Relaxed structures: amorphous Ge40S45Te10Se5

A learned potential made each cell by melting and quenching, and DFT then relaxed it at 0 K.

A cell of the glass, with its volume free (40 Ge, 45 S, 5 Se and 10 Te atoms), relaxed in r2SCAN+rVV10:
100
Lattice="13.8382 0 0 0 13.8382 0 0 0 13.8382" pbc="T T T"
Ge 6.968 1.401 0.222
Te 0.56 13.641 0.618
Te 1.091 2.601 0.769
Ge 12.349 3.439 0.97
Te 13.531 6.552 1.043
Ge 2.71 11.918 1.265
S 5.514 13.688 1.266
Ge 10.723 6.49 1.416
Te 0.517 10.234 1.409
S 7.922 11.233 1.511
S 4.752 3.151 1.694
S 3.648 8.199 1.811
S 10.763 8.838 1.844
Se 7.355 7.574 2.039
Ge 9.606 13.82 2.319
Ge 8.773 9.429 2.562
Te 11.882 1.48 2.776
S 11.172 12.029 2.791
Ge 5.346 1.351 2.866
Ge 1.567 8.028 2.892
S 8.431 3.498 3.035
Ge 5.041 6.926 2.998
Ge 4.985 4.459 3.602
S 2.672 5.139 3.745
Te 12.427 4.093 3.823
Se 0.72 13.678 3.94
Ge 7.368 1.838 4.16
S 5.254 11 4.258
S 8.662 0.082 4.429
Ge 12.541 12.424 4.422
S 3.943 0.601 4.473
Ge 9.845 4.275 4.582
S 8.938 10.173 4.659
S 9.154 6.355 4.931
Te 12.783 7.012 4.936
Ge 4.834 7.644 5.425
S 13.586 10.67 5.399
S 2.782 8.711 5.584
Ge 6.939 10.41 5.619
Ge 1.492 12.116 5.567
Ge 3.576 10.788 5.749
Ge 2.653 5.056 5.972
S 11.65 13.612 6.112
S 6.656 2.569 6.179
Ge 4.578 1.768 6.276
Ge 13.625 1.241 6.488
S 9.935 3.117 6.472
Ge 10.663 6.678 6.589
S 6.468 8.532 6.701
S 4.544 5.9 6.807
Ge 0.622 6.306 6.839
S 2.744 2.976 6.885
S 7.447 12.184 6.924
S 1.195 13.286 7.481
S 13.277 4.393 7.617
Te 10.22 8.984 7.637
S 4.112 10.884 7.91
Ge 10.72 4.579 8.083
Ge 5.61 12.499 8.133
Ge 12.708 12.532 8.063
S 4.564 0.633 8.215
Ge 13.716 8.41 8.222
S 12.248 1.073 8.676
S 1.784 9.165 9.341
S 8.239 1.245 9.451
Se 6.142 4.265 9.545
Te 10.026 11.812 9.583
Ge 13.598 5.129 9.701
S 2.019 5.362 9.863
S 8.842 6.594 9.875
S 12.764 7.146 10.054
S 4.801 7.483 10.309
Ge 10.365 8.307 10.288
S 6.098 12.091 10.276
Ge 2.58 7.534 10.5
Ge 8.017 13.158 10.516
Ge 13.162 1.634 10.633
Se 1.637 1.191 10.753
Ge 7.226 2.655 10.889
S 13.606 11.72 10.915
S 12.7 3.77 11.208
Ge 5.247 5.542 11.331
Ge 11.597 12.451 11.584
Ge 8.93 5.69 11.899
S 9.015 3.454 12.016
Ge 1.317 13.016 12.009
S 5.743 1.59 12.117
S 11.763 0.78 12.18
S 8.158 9.376 12.271
Ge 1.679 5.15 12.506
Te 3.362 11.607 12.456
S 3.871 4.47 12.673
S 2.176 7.612 12.688
S 8.397 13.275 12.729
S 10.711 6.523 12.85
Ge 13.777 8.603 13.048
Se 6.829 6.068 13.094
Ge 8.908 11.127 13.355
S 11.155 11.159 13.354
Ge 6.33 8.602 13.611

A cell of the glass, with its volume free (40 Ge, 45 S, 5 Se and 10 Te atoms), relaxed in r2SCAN+rVV10:
100
Lattice="14.0746 0 0 0 14.0746 0 0 0 14.0746" pbc="T T T"
Ge 7.175 1.229 0.273
Ge 0.644 7.807 0.298
S 0.423 10.008 0.539
Ge 9.08 6.316 0.552
Ge 4.506 8.28 0.601
Te 10.608 8.584 0.575
Te 12.251 4.269 0.84
Ge 12.228 0.102 1.003
S 5.088 4.852 1.038
S 10.459 1.421 1.066
S 7.451 11.176 1.072
Se 11.698 11.916 1.566
S 2.009 4.21 2.236
S 6.228 1.483 2.356
Ge -0.001 5.15 2.471
S 0.16 7.37 2.453
S 13.548 0.93 2.629
Ge 6.188 3.666 2.581
S 3.7 8.231 2.749
S 8.367 4.333 2.765
Ge 12.173 2.662 2.912
Ge 7.759 10.108 2.962
S 7.316 7.906 3.087
S 8.586 13.499 3.312
Ge 10.409 12.183 3.496
S 2.943 1.182 3.632
Ge 5.446 8.702 4.046
S 9.735 10.126 4.012
Ge 2.649 3.319 4.206
S 6.036 10.847 4.209
S 2.056 12.033 4.328
Se 13.152 4.297 4.488
Te 4.941 4.5 4.712
Ge 8.754 3.741 4.868
Se 10.71 2.23 5.047
S 11.801 12.93 5.046
Ge 8.898 0.599 5.168
Ge 2.227 13.992 5.32
S 7.322 2.144 5.575
Ge 1.388 10.404 5.796
S 8.887 5.59 6.013
Te 1.746 6.5 5.976
S 5.127 7.728 6.041
S 0.346 0.85 6.108
Ge 1.47 3.928 6.401
S 11.841 8.95 6.449
S 3.76 13.745 6.923
Ge 8.277 8.807 7.024
Ge 10.774 12.497 6.999
S 8.749 13.51 7.02
S 12.018 5.546 7.443
S 14.056 11.368 7.384
Ge 10.305 10.166 7.63
Ge 5.039 9.201 7.734
S 3.176 10.535 7.758
Ge 13.951 13.525 7.815
Ge 12.511 7.686 8.126
S 6.86 10.373 8.07
Ge 6.169 2.388 8.195
Ge 13.783 4.256 8.219
Ge 0.846 7.37 8.246
Ge 8.818 4.96 8.273
Te 3.277 3.314 8.427
S 11.845 13.839 8.443
S 6.624 4.635 8.564
Ge 2.967 0.759 8.703
Se 8.78 7.338 9.178
S 12.49 2.877 9.347
Ge 2.266 9.083 9.289
S 1.015 0.133 9.583
Ge 11.113 4.769 9.601
S 0.761 5.633 9.669
Te 4.417 7.756 9.819
S 10.861 10.291 9.836
Ge 11.005 8.069 10.079
S 4.224 13.901 10.293
S 7.289 1.647 10.364
Ge 8.61 13.515 10.404
Te 0.64 10.241 10.898
Ge 5.848 10.672 11.302
Ge 5.34 1.381 11.43
S 4.375 3.388 11.65
S 10.01 0.54 11.892
S 6.241 6.17 12.02
S 7.291 12.422 12.084
S 7.484 9.169 12.208
Ge 11.34 7.339 12.521
S 9.966 5.604 12.55
Te 13.159 13.974 12.676
S 13.485 6.59 12.87
Ge 5.876 4.277 13.086
Ge 1.821 10.964 13.119
Ge 8.954 10.911 13.282
S 7.774 3.224 13.425
S 5.188 0.602 13.478
Se 2.738 7.079 13.517
Te 1.619 13.493 13.622
Ge 6.868 7.527 13.735
Te 4.345 10.837 13.827
Ge 9.201 13.796 13.893

A cell of the glass, with its volume free (40 Ge, 45 S, 5 Se and 10 Te atoms), relaxed in r2SCAN+rVV10:
100
Lattice="13.8111 0 0 0 13.8111 0 0 0 13.8111" pbc="T T T"
Ge 8.113 2.886 0.005
S 9.353 6.985 0.014
S 5.997 10.143 0.088
Ge 11.099 1.153 0.196
Ge 13.484 1.674 0.156
Te 3.527 3.317 0.169
S 10.3 3.295 0.239
Ge 0.861 8.599 0.376
Ge 10.036 9.057 0.623
S 12.586 11.829 0.575
S 1.103 0.07 0.79
S 7.609 0.844 0.781
Se 1.731 6.462 0.91
S 2.294 10.309 1.012
S 13.722 3.575 1.223
S 7.013 4.423 1.208
Ge 12.396 8.689 1.477
Ge 4.372 9.763 1.609
Ge 2.609 1.435 1.666
S 4.41 0.148 1.89
Ge 9.511 0.622 1.976
S 12.045 6.545 2.166
Ge 9.769 6.597 2.239
Se 4.91 7.676 2.555
Ge 11.718 12.052 2.678
S 9.49 12.33 2.788
Te 8.813 8.948 2.946
Ge 8.348 4.65 3.003
Ge 2.719 6.865 2.979
S 5.297 11.04 3.244
S 12.441 0.189 3.533
Ge 9.174 2.387 3.714
Te 12.689 9.956 3.744
Ge 3.915 12.746 3.669
S 1.793 11.976 3.836
Se 1.866 2.065 3.864
S 3.163 4.896 3.887
Ge 0.732 0.065 4.324
Ge 5.378 3.695 4.456
S 6.945 5.464 4.526
S 1.433 7.879 4.465
S 7.288 1.516 4.672
Ge 3.172 9.396 5.052
S 12.537 3.157 5.467
Te 11.507 6.94 5.561
S 4.55 13.695 5.555
Ge 10.41 2.574 5.814
S 7.583 11.981 5.936
S 4.574 7.621 6.071
Ge 2.87 5.702 6.154
Ge 8.107 0.296 6.367
S 10.3 0.468 6.578
S 0.507 13.783 6.587
S 11.135 10.79 6.725
S 4.758 4.158 6.787
Te 7.966 8.463 6.846
Ge 13.642 2.073 7.109
S 9.242 4.008 7.108
Ge 9.011 10.86 7.245
S 1.484 3.524 7.322
Ge 10.938 5.457 7.543
Ge 12.16 8.808 7.508
Ge 3.302 13.108 7.476
Te 2.159 10.207 7.582
Ge 3.483 2.429 7.784
Ge 3.981 8.42 8.102
S 7.085 1.021 8.256
S 5.299 11.69 8.545
Ge 6.337 8.346 8.889
Se 12.324 1.909 9.015
Te 10.126 7.642 9.148
S 6.471 5.989 9.159
S 2.843 6.794 9.168
Ge 12.135 4.273 9.323
S 9.008 11.799 9.28
Ge 7.065 12.876 9.328
S 0.009 5.514 9.983
S 3.653 3.517 10.153
Ge 4.441 5.61 10.161
Ge 13.246 9.173 10.435
Ge 4.364 12.095 10.653
S 7.178 9.203 10.767
Te 2.459 13.78 10.839
S 12.539 11.36 10.924
S 10.71 4.47 10.989
S 3.568 10.04 11.195
S 11.429 7.91 11.286
Te 7.285 3.195 11.398
Ge 7.669 5.933 11.424
Se 6.433 12.917 11.609
Ge 4.539 1.814 11.782
S 0.175 2.265 11.903
Ge 12.477 5.786 11.937
S 0.929 8.26 12.017
S 10.448 0.11 12.111
Ge 5.35 9.054 12.075
Te 5.025 6.453 12.606
Ge 11.216 11.862 12.609
Ge 0.887 4.241 12.976
S 9.382 10.622 12.997

A cell of the glass, with its volume free (40 Ge, 45 S, 5 Se and 10 Te atoms), relaxed in r2SCAN+rVV10:
100
Lattice="13.9852 0 0 0 13.9852 0 0 0 13.9852" pbc="T T T"
Ge 4.248 6.538 0.059
Ge 4.991 10.008 0.135
Ge 7.272 0.804 0.249
Ge 3.592 1.057 0.589
S 13.066 12.671 0.857
Ge 11.057 1.846 1.062
S 9.885 3.764 1.232
S 13.206 2.304 1.419
Te 9.787 7.87 1.375
Ge 11.778 9.898 1.433
Te 7.3 10.96 1.519
Ge 1.21 12.632 1.546
S 5.564 0.134 1.699
S 4.198 8.451 1.805
Ge 5.002 2.482 2.018
S 2.043 0.559 2.193
S 10.214 0.277 2.423
Te 13.879 8.029 2.527
S 5.891 5.445 2.724
Ge 11.963 12.916 2.8
Ge 7.931 8.841 2.925
S 1.438 11.077 3.145
Ge 10.705 4.518 3.195
Ge 5.785 7.642 3.237
S 11.057 11.005 3.368
Ge 12.787 5.931 3.565
S 7.56 2.459 4.028
S 0.458 4.426 4.087
Ge 7.22 4.625 4.332
S 9.169 5.751 4.281
S 13.232 13.822 4.427
Se 11.48 2.789 4.601
S 8.944 8.956 4.918
Ge 0.637 12.156 4.93
Ge 0.805 8.468 5.142
Ge 3.809 9.849 5.175
S 5.028 7.875 5.288
Ge 9.325 2.204 5.42
Te 6.014 11.758 5.736
S 2.535 13.095 5.705
Te 12.567 6.956 6.029
S 9.317 0.13 6.089
S 6.055 4.929 6.213
Ge 0.29 4.986 6.232
Se 13.64 10.457 6.226
Ge 7.937 10.133 6.528
S 2.353 5.618 6.815
S 9.335 3.605 7.222
S 2.61 2.221 7.516
Te 10.053 11.217 7.515
S 13.255 3.535 7.56
S 3.434 9.642 7.557
Ge 2.312 0.003 7.736
Ge 7.165 3.71 7.722
Se 6.361 1.522 8.103
S 7.202 8.775 8.134
Ge 4.948 11.28 8.17
Ge 8.842 0.801 8.315
Ge 1.318 10.173 8.682
S 0.37 13.423 8.683
Ge 1.004 3.003 8.872
Ge 2.004 6.409 8.885
S 0.428 7.943 8.954
S 3.958 13.144 8.989
S 6.918 5.06 9.519
S 10.724 5.617 9.606
S 4.053 6.944 9.581
Te 8.485 12.234 9.588
S 11.75 1.149 9.734
Ge 6.583 10.203 9.806
Ge 13.957 1.143 10.08
S 1.427 4.711 10.251
S 10.239 9.142 10.43
Ge 8.858 4.847 10.56
Ge 6.018 1.948 10.937
S 3.644 2.123 10.944
S 2.765 10.119 10.939
S 8.98 2.725 11.188
S 13.346 11.228 11.228
Ge 10.592 7.108 11.291
Ge 3.568 8.092 11.428
Ge 11.117 2.242 11.562
Ge 11.674 9.981 11.943
S 12.577 3.848 12.086
Te 6.221 13.36 12.08
S 0.47 0.686 12.233
Ge 3.768 4.116 12.164
Ge 3.426 13.925 12.21
S 8.803 6.202 12.316
S 5.542 7.98 12.534
Ge 0.924 9.996 12.555
Te 12.598 7.654 12.826
S 2.26 7.177 12.94
S 10.802 0.726 13.141
Ge 0.04 2.633 13.329
Ge 8.612 9.624 13.385
S 10.393 11.151 13.388
Te 6.178 3.342 13.648
Se 2.431 11.711 13.758
Se 1.991 3.736 13.961

A cell of the glass, with its volume free (40 Ge, 45 S, 5 Se and 10 Te atoms), relaxed in r2SCAN+rVV10:
100
Lattice="14.0549 0 0 0 14.0549 0 0 0 14.0549" pbc="T T T"
Ge 4.638 4.832 0.172
Ge 13.8 12.167 0.175
S 8.568 5.616 0.393
Ge 8.77 12.394 0.363
S 12.09 8.188 0.615
S 1.054 10.043 0.608
Ge 3.424 6.918 0.795
Te 13.365 4.306 0.921
Ge 6.352 3.172 1.021
S 11.889 0.602 1.104
S 10.41 11.196 1.307
Ge 9.815 1.316 1.363
S 5.023 1.417 1.584
S 6.632 7.92 1.732
Ge 8.796 7.198 2.05
Ge 6.639 10.14 1.992
S 8.372 13.797 2.047
Ge 13.716 10.658 2.519
Te 4.316 11.2 2.494
Ge 11.119 8.373 2.756
S 2.832 6.767 2.886
S 9.893 2.842 2.97
Ge 7.788 3.618 3.133
S 11.733 6.1 3.094
S 1.213 12.203 3.293
Ge 4.413 2.069 3.649
S 7.788 10.821 3.727
S 2.745 3.612 3.821
S 13.902 1.478 3.946
S 8.245 5.796 3.941
S 13.944 8.926 4.082
Ge 1.964 8.301 4.38
S 11.8 12.59 4.489
Ge 13.889 13.39 4.548
S 3.344 0.426 4.747
Ge 4.013 9.733 4.719
Ge 10.479 5.88 4.862
Ge 1.758 1.994 4.99
Ge 7.681 8.803 4.955
Te 6.46 2.617 5.172
S 5.447 8.147 5.188
S 1.787 6.662 5.934
Se 8.658 13.696 5.908
S 10.651 7.805 6.046
S 10.746 4.109 6.06
S 4.394 11.524 6.067
Ge 10.95 13.38 6.409
S 0.75 13.037 6.543
Ge 8.428 4.05 6.738
S 11.89 1.189 7.18
S 1.143 9.984 7.213
S 7.679 9.956 7.228
S 7.857 6.139 7.347
Ge 0.598 7.819 7.418
Te 1.393 2.657 7.502
Ge 12.174 7.418 7.629
Ge 8.499 12.109 7.657
Ge 13.944 0.555 7.842
Ge 5.601 10.734 7.763
S 10.675 11.901 8.096
Se 4.441 4.731 8.191
Ge 5.012 2.225 8.349
S 12.147 5.359 8.532
S 4.398 9.221 8.914
Ge 2.506 10.474 8.936
Se 3.058 12.81 8.985
Te 7.799 2.78 9.082
Ge 6.736 5.363 9.205
S 11.404 8.888 9.162
Te 6.5 12.683 9.231
S 1.344 7.029 9.396
S 13.595 13.801 9.916
Ge 13.63 5.852 10.103
S 4.233 2.058 10.545
Ge 3.539 4.205 10.498
Ge 1.393 12.722 10.692
S 1.301 10.439 10.814
Te 0.396 3.552 10.939
Ge 10.759 7.736 10.932
S 9.295 6.086 11.084
Ge 3.633 7.445 11.672
Te 10.976 2.961 11.857
S 12.699 6.935 11.881
Se 5.467 5.615 12.086
Te 9.216 13.494 12.122
Se 9.599 9.402 12.182
S 12.633 11.256 12.419
Ge 7.752 7.12 12.761
S 7.031 2.695 12.939
Te 1.751 13.674 13.02
Ge 9.062 1.816 13.165
S 1.766 6.736 13.196
Ge 1.204 4.516 13.267
Ge 11.082 5.406 13.344
Ge 12.957 1.907 13.535
S 4.264 8.653 13.682
Ge 11.324 10.041 13.7
S 3.011 3.325 13.755
Ge 3.088 10.907 14.018
S 7.033 11.054 14.03

A cell of the glass, with its volume free (40 Ge, 45 S, 5 Se and 10 Te atoms), relaxed in r2SCAN+rVV10:
100
Lattice="13.9336 0 0 0 13.9336 0 0 0 13.9336" pbc="T T T"
S 12.973 12.734 0.073
Ge 7.756 9.125 0.197
Ge 9.414 0.987 0.283
S 11.275 2.183 0.306
S 6.478 7.251 0.328
S 0.654 1.692 0.434
S 7.668 2.381 0.433
Ge 1.845 10.647 0.944
Se 3.694 9.065 1.133
S 11.502 9.781 1.11
Ge 12.66 0.665 1.193
Ge 2.341 0.475 1.494
S 3.572 5.343 1.475
S 0.431 7.211 1.491
S 9.671 13.031 1.486
S 3.908 2.028 1.776
Ge 2.558 7.233 2.155
S 8.863 6.212 2.643
Ge 7.435 2.292 2.671
Te 7.853 9.843 2.772
Ge 2.883 3.733 2.905
Ge 0.554 11.432 3.034
Te 6.54 13.738 2.959
S 0.666 3.581 3.129
Ge 10.614 9.216 3.094
S 12.391 0.552 3.429
S 9.519 2.496 3.447
S 6.215 3.95 3.384
S 1.753 13.499 3.386
Ge 10.38 13.443 3.619
S 11.908 4.854 3.792
Ge 9.701 4.676 4.062
Ge 8.039 7.627 4.165
S 2.278 10.484 4.329
S 11.195 11.358 4.329
S 2.65 6.963 4.358
S 13.201 8.328 4.375
S 5.984 7.045 4.784
Ge 4.634 0.985 5.006
Ge 8.157 13.69 5.019
Ge 1.378 8.634 5.096
Ge 12.644 6.338 5.32
Ge 0.8 3.367 5.411
Te 3.441 3.703 5.469
Ge 6.571 4.253 5.733
S 8.809 4.84 6.035
Ge 9.488 8.25 6.097
Ge 10.22 10.606 6.282
S 0.364 5.368 6.433
Te 6.9 1.544 6.518
Te 7.819 11.615 6.494
Ge 1.606 12.574 6.637
S 4.014 13.088 6.567
Ge 0.781 1.2 6.81
Ge 5.866 7.926 6.872
S 4.631 9.796 6.973
S 12.527 0.477 7.074
Se 11.153 6.851 7.053
S 1.149 8.614 7.297
Se 4.371 6.491 8.003
Se 7.974 8.181 7.961
Ge 3.201 8.549 8.197
Te 11.902 10.811 8.174
S 4.558 3.422 8.704
Se 12.01 3.913 8.714
S 9.605 0.898 8.815
Ge 11.74 1.57 8.797
S 1.19 2.314 8.768
Ge 3.857 13.316 8.837
S 1.874 12.343 8.992
Ge 3.262 1.714 9.357
Ge 10.792 8.668 9.562
S 12.777 7.384 9.995
Te 5.907 12.23 10.107
Te 2.388 9.407 10.496
S 6.753 1.924 10.641
Ge 8.916 1.742 10.75
S 2.345 5.52 10.659
Ge 4.107 4.181 10.789
S 12.359 1.293 10.98
Ge 11.855 3.498 11.034
S 6.173 8.63 10.973
Te 10.672 10.556 11.462
S 3.414 2.149 11.577
S 9.667 3.657 11.575
S 5.887 4.983 11.824
Ge 2.821 7.282 11.993
Ge 12.654 6.791 12.095
Ge 5.041 10.418 12.07
Ge 6.426 0.218 12.198
S 9.044 13.887 12.222
Ge 5.324 7.104 12.326
S 13.18 4.587 12.402
Ge 0.583 13.83 12.584
S 10.622 6.827 13.055
S 0.597 9.989 13.086
Ge 0.705 7.745 13.277
Ge 10.16 9 13.403
S 6.902 11.057 13.493
Te 3.177 12.67 13.677
